Relaxed surfaces of Te3Ho (P21)

Miller indices refer to the conventional cell with roughly a = 7.7 Å, b = 4.3 Å, c = 24.5 Å, beta = 91.2°. A slab's termination, or an adsorbate's site, needn't be the most stable one. Unless it was free, the lattice is the bulk crystal's, which may come from another functional.

A (001) slab (6 Ho and 18 Te atoms), relaxed in r2SCAN+D4:
24
Lattice="4.3567 0 0 0 7.748 0 0 0 36.5656" pbc="T T F"
Te 1.252 0.756 7.647
Te 3.443 4.52 7.731
Ho 1.266 5.971 9.219
Ho 3.429 1.949 9.26
Te 1.262 3.41 11.124
Te 3.428 7.157 11.1
Ho 3.558 4.746 13.007
Te 1.963 2.285 14.024
Te 1.362 6.465 14.255
Te 0.654 4.397 15.976
Te 3.117 1.254 16.483
Te 3.584 5.845 18.046
Te 1.406 1.903 18.519
Te 0.938 6.494 20.083
Te 2.833 3.351 20.59
Te 3.54 1.283 22.31
Te 4.141 5.463 22.542
Ho 1.379 3.002 23.559
Te 3.441 4.338 25.442
Te 1.25 0.591 25.465
Ho 3.444 1.777 27.347
Ho 1.251 5.799 27.306
Te 1.265 3.228 28.834
Te 3.431 6.992 28.919
